Relaxed structures: RaFAt

In RaFAt, one F atom in 8 was replaced by O or Cl. All runs used one cell of 24 atoms, in which the atoms and the lattice relaxed.

RaFAt (P4/nmm), relaxed in r2SCAN+D4:
{"group": "P4/nmm", "origin": 2, "cell": {"a": 4.863, "c": 8.273}, "sites": [["At", "2c", 0.25, 0.25, 0.6533], ["F", "2a", 0.25, 0.75, 0], ["Ra", "2c", 0.25, 0.25, 0.1623]]}

O substituting for F in RaFAt (P4/nmm), 1 in 8, spin-polarized, relaxed in HSE06:
{"group": "I-4m2", "cell": {"a": 9.739, "c": 16.843}, "sites": [["At", "8i", 0, 0.2468, 0.1714], ["At", "8i", 0, 0.2501, 0.6742], ["F", "2b", 0, 0, 0.5], ["F", "4f", 0, 0.5, 0.0023], ["F", "8g", 0.2465, 0.2465, 0.5], ["O", "2a", 0, 0, 0], ["Ra", "8i", 0, 0.248, 0.418], ["Ra", "8i", 0, 0.2541, 0.9216]]}

O substituting for F in RaFAt (P4/nmm), 1 in 8, spin-polarized, relaxed in PBEsol:
{"group": "I-4m2", "cell": {"a": 9.519, "c": 16.574}, "sites": [["At", "8i", 0, 0.2509, 0.6775], ["At", "8i", 0, 0.2528, 0.1806], ["F", "2b", 0, 0, 0.5], ["F", "4f", 0, 0.5, 0.003], ["F", "8g", 0.2474, 0.2474, 0.5], ["O", "2a", 0, 0, 0], ["Ra", "8i", 0, 0.2403, 0.9212], ["Ra", "8i", 0, 0.25, 0.4185]]}

O substituting for F in RaFAt (P4/nmm), 1 in 8, spin-polarized, relaxed in r2SCAN:
{"group": "I-4m2", "cell": {"a": 9.8, "c": 16.579}, "sites": [["At", "8i", 0, 0.2481, 0.1713], ["At", "8i", 0, 0.25, 0.673], ["F", "2b", 0, 0, 0.5], ["F", "4f", 0, 0.5, 0.0024], ["F", "8g", 0.247, 0.247, 0.5], ["O", "2a", 0, 0, 0], ["Ra", "8i", 0, 0.2481, 0.419], ["Ra", "8i", 0, 0.2523, 0.9221]]}

O substituting for F in RaFAt (P4/nmm), 1 in 8, spin-polarized, relaxed in r2SCAN+D4:
{"group": "I-4m2", "cell": {"a": 9.778, "c": 16.389}, "sites": [["At", "8i", 0, 0.2481, 0.1721], ["At", "8i", 0, 0.2501, 0.6737], ["F", "2b", 0, 0, 0.5], ["F", "4f", 0, 0.5, 0.0026], ["F", "8g", 0.2471, 0.2471, 0.5], ["O", "2a", 0, 0, 0], ["Ra", "8i", 0, 0.2481, 0.4182], ["Ra", "8i", 0, 0.2523, 0.9215]]}

Cl substituting for F in RaFAt (P4/nmm), 1 in 8, relaxed in HSE06:
{"group": "I-4m2", "cell": {"a": 9.744, "c": 17.343}, "sites": [["At", "8i", 0, 0.2412, 0.6768], ["At", "8i", 0, 0.2536, 0.173], ["Cl", "2a", 0, 0, 0], ["F", "2b", 0, 0, 0.5], ["F", "4f", 0, 0.5, 0.5069], ["F", "8g", 0.2448, 0.2448, 0.5], ["Ra", "8i", 0, 0.2525, 0.4221], ["Ra", "8i", 0, 0.2648, 0.9078]]}

Cl substituting for F in RaFAt (P4/nmm), 1 in 8, relaxed in PBEsol:
{"group": "I-4m2", "cell": {"a": 9.663, "c": 16.606}, "sites": [["At", "8i", 0, 0.2413, 0.6776], ["At", "8i", 0, 0.2521, 0.1761], ["Cl", "2a", 0, 0, 0], ["F", "2b", 0, 0, 0.5], ["F", "4f", 0, 0.5, 0.5045], ["F", "8g", 0.2467, 0.2467, 0.5], ["Ra", "8i", 0, 0.2521, 0.4196], ["Ra", "8i", 0, 0.2656, 0.9079]]}

Cl substituting for F in RaFAt (P4/nmm), 1 in 8, relaxed in r2SCAN:
{"group": "I-4m2", "cell": {"a": 9.826, "c": 16.979}, "sites": [["At", "8i", 0, 0.2414, 0.675], ["At", "8i", 0, 0.2535, 0.1731], ["Cl", "2a", 0, 0, 0], ["F", "2b", 0, 0, 0.5], ["F", "4f", 0, 0.5, 0.5053], ["F", "8g", 0.2468, 0.2468, 0.5], ["Ra", "8i", 0, 0.2526, 0.4218], ["Ra", "8i", 0, 0.2652, 0.9089]]}

Cl substituting for F in RaFAt (P4/nmm), 1 in 8, relaxed in r2SCAN+D4:
{"group": "I-4m2", "cell": {"a": 9.812, "c": 16.76}, "sites": [["At", "8i", 0, 0.2416, 0.6754], ["At", "8i", 0, 0.2531, 0.1738], ["Cl", "2a", 0, 0, 0], ["F", "2b", 0, 0, 0.5], ["F", "4f", 0, 0.5, 0.5049], ["F", "8g", 0.2469, 0.2469, 0.5], ["Ra", "8i", 0, 0.2523, 0.4208], ["Ra", "8i", 0, 0.2655, 0.9088]]}
